Relaxed structures from a DFT study of EtCOOH adsorbed on 4H-SiC(0001), with one OH on each top Si atom

They can include metastable forms and reference structures, such as a clean host or a free molecule. Learned potentials proposed many of the starting structures, and made any amorphous part.

A slab (C51H30O14Si48), relaxed in r2SCAN+rVV10 with the first 36 atoms held:
143
Lattice="10.6518 0 0 -5.3259 9.2248 0 0 0 32" pbc="T T F"
H 0 0 5
H 5.326 0 5
H 2.663 1.538 5
H 7.989 1.538 5
H 0 3.075 5
H 5.326 3.075 5
H -2.663 4.613 5
H 2.663 4.613 5
H 0 6.15 5
H 5.326 6.15 5
H -2.663 7.688 5
H 2.663 7.688 5
C 0 0 6.098
C 5.326 0 6.098
C 2.663 1.537 6.098
C 7.989 1.537 6.098
C 0 3.075 6.098
C 5.326 3.075 6.098
C -2.663 4.612 6.098
C 2.663 4.612 6.098
C 0 6.15 6.098
C 5.326 6.15 6.098
C -2.663 7.687 6.098
C 2.663 7.687 6.098
Si 3.551 0 6.729
Si 8.877 0 6.729
Si 0.888 1.537 6.729
Si 6.213 1.537 6.729
Si -1.775 3.075 6.729
Si 3.551 3.075 6.729
Si 0.888 4.612 6.729
Si 6.213 4.612 6.729
Si -1.775 6.15 6.729
Si 3.551 6.15 6.729
Si -4.438 7.687 6.729
Si 0.888 7.687 6.729
C 3.551 0.001 8.617
C 8.877 0.001 8.616
C 0.887 1.538 8.618
C 6.214 1.535 8.617
C -1.775 3.076 8.618
C 3.551 3.076 8.616
C 0.888 4.612 8.617
C 6.215 4.611 8.617
C -1.775 6.151 8.617
C 3.551 6.151 8.616
C -4.438 7.687 8.617
C 0.887 7.685 8.617
Si 2.663 1.539 9.246
Si 7.989 1.539 9.245
Si -0.001 3.075 9.249
Si 5.326 3.073 9.245
Si -2.661 4.614 9.248
Si 2.664 4.614 9.244
Si -0.001 6.147 9.248
Si 5.327 6.148 9.245
Si -2.662 7.689 9.247
Si 2.664 7.689 9.244
Si -5.325 9.224 9.245
Si 0 9.222 9.246
C 2.663 1.542 11.129
C 7.989 1.541 11.128
C -0.001 3.074 11.134
C 5.326 3.07 11.127
C -2.661 4.617 11.134
C 2.665 4.616 11.125
C 0 6.144 11.133
C 5.327 6.146 11.128
C -2.662 7.692 11.13
C 2.664 7.692 11.125
C -5.325 9.222 11.128
C 0 9.219 11.129
Si 1.776 0.007 11.764
Si 7.101 0.005 11.762
Si 4.438 1.531 11.762
Si 9.765 1.532 11.763
Si 1.777 3.083 11.764
Si 7.101 3.08 11.762
Si -0.888 4.609 11.777
Si 4.439 4.606 11.761
Si -3.55 6.157 11.763
Si 1.778 6.155 11.76
Si -0.886 7.68 11.769
Si 4.439 7.682 11.76
C 1.784 6.165 13.641
C 1.781 0.018 13.657
C 7.105 0.014 13.653
C 4.443 1.521 13.652
C 9.77 1.521 13.654
C 1.782 3.094 13.654
C 7.105 3.088 13.651
C -0.886 4.599 13.686
C 4.446 4.595 13.652
C -3.546 6.168 13.654
C -0.882 7.67 13.662
C 4.445 7.673 13.651
Si 2.676 1.559 14.264
Si 8 1.552 14.258
Si 0.015 3.052 14.268
Si 5.336 3.054 14.264
Si -2.665 4.629 14.263
Si 2.676 4.636 14.262
Si 0.022 6.138 14.286
Si 5.335 6.133 14.255
Si -2.65 7.708 14.267
Si 2.676 7.703 14.259
Si -5.314 9.206 14.264
Si 0.011 9.207 14.267
O 2.778 1.64 15.913
O 8.117 1.623 15.902
O 0.129 2.959 15.915
O 5.424 2.978 15.912
O -2.693 4.715 15.925
O 2.774 4.718 15.911
O 0.264 6.124 15.902
O 5.445 6.056 15.908
O -2.548 7.78 15.914
O 2.806 7.775 15.905
O -5.223 9.133 15.915
O 0.113 9.153 15.916
H 7.162 5.186 16.235
H 7.298 1.888 16.348
H 1.988 2.034 16.317
H -0.617 2.505 16.34
H 4.626 2.596 16.31
H 1.995 5.158 16.293
H 4.65 5.681 16.319
H 1.985 8.045 16.342
H -3.341 8.149 16.332
H -0.68 8.788 16.336
H 4.626 8.761 16.313
H -0.37 5.876 16.605
H -2.103 3.944 17.293
O -1.747 3.463 18.089
O -0.538 5.341 18.294
H 0.592 1.834 18.503
H 1.712 3.205 18.538
C -0.807 4.211 18.659
C 1.024 2.607 19.14
C -0.071 3.491 19.751
H 1.597 2.118 19.927
H -0.772 2.877 20.318
H 0.369 4.24 20.409

A slab (C51H30O14Si48), relaxed in r2SCAN+rVV10 with the first 36 atoms held:
143
Lattice="10.6518 0 0 -5.3259 9.2248 0 0 0 32" pbc="T T F"
H 0 0 5
H 5.326 0 5
H 2.663 1.538 5
H 7.989 1.538 5
H 0 3.075 5
H 5.326 3.075 5
H -2.663 4.613 5
H 2.663 4.613 5
H 0 6.15 5
H 5.326 6.15 5
H -2.663 7.688 5
H 2.663 7.688 5
C 0 0 6.098
C 5.326 0 6.098
C 2.663 1.537 6.098
C 7.989 1.537 6.098
C 0 3.075 6.098
C 5.326 3.075 6.098
C -2.663 4.612 6.098
C 2.663 4.612 6.098
C 0 6.15 6.098
C 5.326 6.15 6.098
C -2.663 7.687 6.098
C 2.663 7.687 6.098
Si 3.551 0 6.729
Si 8.877 0 6.729
Si 0.888 1.537 6.729
Si 6.213 1.537 6.729
Si -1.775 3.075 6.729
Si 3.551 3.075 6.729
Si 0.888 4.612 6.729
Si 6.213 4.612 6.729
Si -1.775 6.15 6.729
Si 3.551 6.15 6.729
Si -4.438 7.687 6.729
Si 0.888 7.687 6.729
C 3.551 0.001 8.616
C 8.877 0.001 8.617
C 0.887 1.535 8.617
C 6.214 1.537 8.617
C -1.775 3.076 8.617
C 3.551 3.076 8.616
C 0.888 4.61 8.617
C 6.213 4.612 8.618
C -1.775 6.15 8.616
C 3.551 6.151 8.618
C -4.438 7.686 8.617
C 0.889 7.686 8.617
Si 2.663 1.539 9.244
Si 7.99 1.539 9.246
Si 0 3.072 9.246
Si 5.326 3.074 9.246
Si -2.663 4.614 9.246
Si 2.664 4.613 9.245
Si 0 6.147 9.244
Si 5.325 6.15 9.249
Si -2.662 7.688 9.244
Si 2.665 7.689 9.248
Si 0.001 9.223 9.245
Si 5.325 9.222 9.248
C 2.664 1.542 11.126
C 7.99 1.542 11.13
C 0 3.069 11.129
C 5.327 3.071 11.128
C -2.663 4.617 11.128
C 2.664 4.615 11.128
C 0 6.144 11.126
C 5.325 6.148 11.135
C -2.662 7.69 11.125
C 2.665 7.691 11.133
C 0.001 9.22 11.127
C 5.325 9.219 11.133
Si 1.777 0.005 11.761
Si 7.101 0.007 11.761
Si 4.438 1.532 11.76
Si 9.765 1.529 11.769
Si 1.775 3.079 11.763
Si 7.102 3.082 11.764
Si -0.888 4.605 11.762
Si 4.439 4.606 11.765
Si -3.55 6.157 11.764
Si 1.775 6.154 11.761
Si -0.887 7.68 11.76
Si 4.439 7.683 11.778
C 1.783 0.015 13.643
C 1.779 6.161 13.649
C 7.106 0.018 13.652
C 4.444 1.522 13.65
C 9.77 1.519 13.662
C 1.779 3.088 13.654
C 7.107 3.092 13.656
C -0.883 4.595 13.651
C 4.444 4.596 13.656
C -3.545 6.168 13.655
C -0.88 7.669 13.65
C 4.441 7.673 13.686
Si 2.676 1.552 14.259
Si 8.002 1.558 14.265
Si 0.011 3.056 14.267
Si 5.338 3.055 14.264
Si -2.65 4.633 14.262
Si 2.674 4.628 14.259
Si 0.01 6.128 14.262
Si 5.34 6.126 14.274
Si -2.649 7.71 14.261
Si 2.66 7.703 14.258
Si -5.304 9.211 14.288
Si 0.009 9.207 14.253
O 2.805 1.626 15.906
O 8.104 1.629 15.913
O 0.113 3.001 15.915
O 5.431 2.981 15.913
O -2.547 4.714 15.912
O 2.789 4.704 15.905
O 5.455 6.034 15.923
O 0.099 6.052 15.911
O -2.546 7.793 15.909
O 2.629 7.79 15.918
O 0.118 9.129 15.906
O -5.066 9.19 15.905
H 1.831 8.259 16.23
H 1.983 1.9 16.34
H 7.31 1.997 16.331
H -0.682 2.638 16.335
H 4.628 2.611 16.314
H 1.968 4.971 16.346
H 7.314 5.111 16.312
H 4.716 5.57 16.347
H -0.701 5.673 16.309
H -3.33 8.222 16.295
H -0.677 8.751 16.316
H 4.935 8.969 16.603
H 3.212 7.033 17.27
O 3.509 6.609 18.121
O 4.655 8.528 18.302
C 4.343 7.437 18.741
H 5.275 5.89 19.818
C 4.855 6.876 20.038
H -3.921 7.947 20.089
H 3.984 6.681 20.672
C 5.862 7.779 20.725
H 5.425 8.753 20.944
H 6.2 7.333 21.66

A slab (C51H30O14Si48), relaxed in r2SCAN+rVV10 with the first 36 atoms held:
143
Lattice="10.6518 0 0 -5.3259 9.2248 0 0 0 32" pbc="T T F"
H 0 0 5
H 5.326 0 5
H 2.663 1.538 5
H 7.989 1.538 5
H 0 3.075 5
H 5.326 3.075 5
H -2.663 4.613 5
H 2.663 4.613 5
H 0 6.15 5
H 5.326 6.15 5
H -2.663 7.688 5
H 2.663 7.688 5
C 0 0 6.098
C 5.326 0 6.098
C 2.663 1.537 6.098
C 7.989 1.537 6.098
C 0 3.075 6.098
C 5.326 3.075 6.098
C -2.663 4.612 6.098
C 2.663 4.612 6.098
C 0 6.15 6.098
C 5.326 6.15 6.098
C -2.663 7.687 6.098
C 2.663 7.687 6.098
Si 3.551 0 6.729
Si 8.877 0 6.729
Si 0.888 1.537 6.729
Si 6.213 1.537 6.729
Si -1.775 3.075 6.729
Si 3.551 3.075 6.729
Si 0.888 4.612 6.729
Si 6.213 4.612 6.729
Si -1.775 6.15 6.729
Si 3.551 6.15 6.729
Si -4.438 7.687 6.729
Si 0.888 7.687 6.729
C 3.551 0.002 8.617
C 8.876 0 8.618
C 0.888 1.536 8.617
C 6.214 1.536 8.616
C -1.775 3.076 8.617
C 3.55 3.077 8.617
C 0.888 4.611 8.617
C 6.214 4.611 8.616
C -1.774 6.151 8.617
C 3.551 6.151 8.617
C -4.438 7.686 8.616
C 0.888 7.686 8.618
Si 5.326 -0.001 9.246
Si 2.663 1.54 9.246
Si 7.989 1.538 9.245
Si 0.001 3.073 9.247
Si 5.326 3.073 9.245
Si -2.662 4.614 9.245
Si 2.662 4.615 9.248
Si 0.002 6.148 9.248
Si 5.327 6.149 9.245
Si -2.663 7.689 9.245
Si 2.662 7.687 9.249
Si 5.326 9.223 9.246
C 2.663 1.543 11.129
C 7.99 1.541 11.128
C 0.002 3.07 11.13
C 5.327 3.07 11.126
C -2.662 4.617 11.127
C 2.663 4.618 11.133
C 0.002 6.146 11.134
C 5.327 6.146 11.125
C -2.663 7.693 11.126
C 2.662 7.689 11.135
C 0.001 9.222 11.129
C 5.326 9.22 11.129
Si 1.775 0.007 11.762
Si 7.102 0.006 11.765
Si 4.438 1.533 11.763
Si 9.765 1.531 11.764
Si 1.777 3.083 11.769
Si 7.102 3.08 11.76
Si -0.887 4.605 11.762
Si 4.441 4.607 11.761
Si -3.55 6.157 11.76
Si 1.776 6.154 11.778
Si -0.888 7.683 11.761
Si 4.439 7.68 11.765
C 4.447 4.597 13.642
C 1.78 0.017 13.652
C 7.107 0.016 13.656
C 4.442 1.524 13.654
C 9.77 1.52 13.657
C 1.782 3.093 13.663
C 7.107 3.09 13.651
C -0.883 4.594 13.652
C -3.543 6.167 13.65
C 1.778 6.164 13.687
C -0.884 7.675 13.65
C 4.444 7.669 13.655
Si 2.674 1.556 14.267
Si 8.001 1.557 14.264
Si 0.013 3.054 14.266
Si 5.339 3.06 14.259
Si -2.654 4.63 14.254
Si 2.685 4.626 14.288
Si -0.003 6.134 14.26
Si 5.34 6.127 14.262
Si -2.653 7.709 14.263
Si 2.678 7.711 14.274
Si -5.313 9.204 14.263
Si 0.01 9.21 14.259
O 2.776 1.611 15.916
O 8.094 1.631 15.914
O 0.114 2.982 15.913
O 5.468 2.987 15.906
O 2.924 4.644 15.904
O -2.545 4.708 15.907
O -0.034 6.047 15.921
O 5.442 6.044 15.91
O -2.564 7.784 15.911
O 2.793 7.804 15.922
O -5.211 9.123 15.912
O 0.126 9.135 15.904
H -0.831 5.576 16.231
H 1.98 1.974 16.335
H 7.291 2.001 16.315
H -0.679 2.613 16.33
H 4.646 2.714 16.341
H 7.312 5.085 16.316
H 4.659 5.612 16.295
H -3.364 8.163 16.31
H 2.052 8.264 16.347
H 4.651 8.725 16.312
H -0.694 8.87 16.347
H 2.28 4.879 16.603
H 0.543 6.812 17.276
O 0.861 7.259 18.108
O 2.04 5.36 18.294
C 1.737 6.463 18.711
H 2.657 8.077 19.697
H 4.239 6.106 19.888
C 2.309 7.074 19.959
C 3.409 6.236 20.583
H 1.476 7.231 20.652
H 3.043 5.243 20.843
H 3.789 6.714 21.486

A slab (C51H30O14Si48), relaxed in r2SCAN+rVV10 with the first 36 atoms held:
143
Lattice="10.6518 0 0 -5.3259 9.2248 0 0 0 32" pbc="T T F"
H 0 0 5
H 5.326 0 5
H 2.663 1.538 5
H 7.989 1.538 5
H 0 3.075 5
H 5.326 3.075 5
H -2.663 4.613 5
H 2.663 4.613 5
H 0 6.15 5
H 5.326 6.15 5
H -2.663 7.688 5
H 2.663 7.688 5
C 0 0 6.098
C 5.326 0 6.098
C 2.663 1.537 6.098
C 7.989 1.537 6.098
C 0 3.075 6.098
C 5.326 3.075 6.098
C -2.663 4.612 6.098
C 2.663 4.612 6.098
C 0 6.15 6.098
C 5.326 6.15 6.098
C -2.663 7.687 6.098
C 2.663 7.687 6.098
Si 3.551 0 6.729
Si 8.877 0 6.729
Si 0.888 1.537 6.729
Si 6.213 1.537 6.729
Si -1.775 3.075 6.729
Si 3.551 3.075 6.729
Si 0.888 4.612 6.729
Si 6.213 4.612 6.729
Si -1.775 6.15 6.729
Si 3.551 6.15 6.729
Si -4.438 7.687 6.729
Si 0.888 7.687 6.729
C 3.55 0 8.617
C 8.877 0.002 8.617
C 0.889 1.536 8.616
C 6.214 1.536 8.617
C -1.775 3.076 8.617
C 3.552 3.075 8.617
C 0.888 4.611 8.616
C 6.214 4.611 8.617
C -1.776 6.15 8.617
C 3.552 6.151 8.617
C -4.438 7.686 8.617
C 0.888 7.686 8.615
Si 0.001 0 9.246
Si 2.664 1.538 9.245
Si 7.989 1.54 9.248
Si 0.001 3.073 9.245
Si 5.327 3.073 9.247
Si -2.664 4.614 9.249
Si 2.664 4.614 9.244
Si 0 6.149 9.244
Si 5.327 6.148 9.248
Si -2.664 7.687 9.248
Si 2.663 7.689 9.244
Si 0 9.223 9.245
C 2.664 1.54 11.129
C 7.988 1.544 11.133
C 0.001 3.07 11.126
C 5.328 3.071 11.132
C -2.663 4.616 11.134
C 2.664 4.616 11.126
C 0.001 6.146 11.125
C 5.328 6.146 11.132
C -2.664 7.689 11.134
C 2.663 7.693 11.125
C -5.325 9.223 11.128
C 0 9.22 11.128
Si 1.775 0.005 11.766
Si 7.101 0.006 11.762
Si 4.44 1.531 11.761
Si 9.764 1.533 11.765
Si 1.776 3.08 11.76
Si 7.101 3.083 11.774
Si -0.885 4.606 11.761
Si 4.438 4.607 11.763
Si -3.55 6.152 11.776
Si 1.776 6.156 11.758
Si -0.887 7.68 11.763
Si 4.438 7.684 11.759
C 1.783 3.088 13.649
C -0.878 4.596 13.643
C 1.782 6.166 13.646
C 4.442 7.677 13.645
C 1.781 0.014 13.66
C 7.106 0.015 13.653
C 4.446 1.52 13.654
C 9.769 1.524 13.658
C 7.104 3.093 13.676
C 4.442 4.597 13.654
C -3.546 6.16 13.677
C -0.882 7.669 13.654
Si 2.675 1.554 14.258
Si 8.001 1.552 14.269
Si 0.016 3.06 14.26
Si 5.33 3.06 14.26
Si -2.638 4.63 14.292
Si 2.671 4.631 14.259
Si 0.015 6.128 14.259
Si 5.329 6.139 14.264
Si -2.649 7.702 14.273
Si 2.676 7.704 14.256
Si -5.315 9.207 14.266
Si 0.012 9.201 14.26
O 2.8 1.636 15.909
O 8.106 1.593 15.919
O 5.346 2.949 15.931
O 0.152 2.984 15.906
O -2.4 4.646 15.907
O 2.761 4.708 15.907
O 0.124 6.054 15.907
O 5.363 6.095 15.908
O -2.518 7.772 15.917
O 2.777 7.769 15.907
O -5.216 9.13 15.913
O 0.107 9.133 15.912
H 4.564 2.442 16.229
H 2.012 2.016 16.329
H -0.667 2.709 16.344
H 1.949 5.053 16.312
H -0.672 5.659 16.303
H 4.502 5.866 16.294
H 1.969 8.113 16.318
H -0.682 8.734 16.313
H 4.625 8.789 16.32
H 7.295 1.893 16.352
H -3.336 8.04 16.363
H 7.615 4.886 16.616
H 5.29 4.022 17.359
O 5.021 4.41 18.227
O 7.113 5.224 18.218
C 6.017 5.125 18.736
H 4.738 6.391 19.82
H -3.604 7.434 19.896
C 5.638 5.802 20.022
C 6.753 6.655 20.599
H 5.319 5.021 20.719
H -3.015 6.052 20.807
H 6.43 7.13 21.525

The free adsorbate (C3H6O2), relaxed in r2SCAN+rVV10:
11
C3H6O2
C 1.106 -0.787 0.154
C -0.001 0.094 0.743
C -0.724 0.822 -0.353
O -0.473 1.931 -0.749
O -1.698 0.058 -0.907
H 1.646 -1.295 0.952
H 0.689 -1.544 -0.51
H 1.818 -0.186 -0.411
H -0.711 -0.52 1.299
H 0.424 0.843 1.409
H -2.075 0.584 -1.627
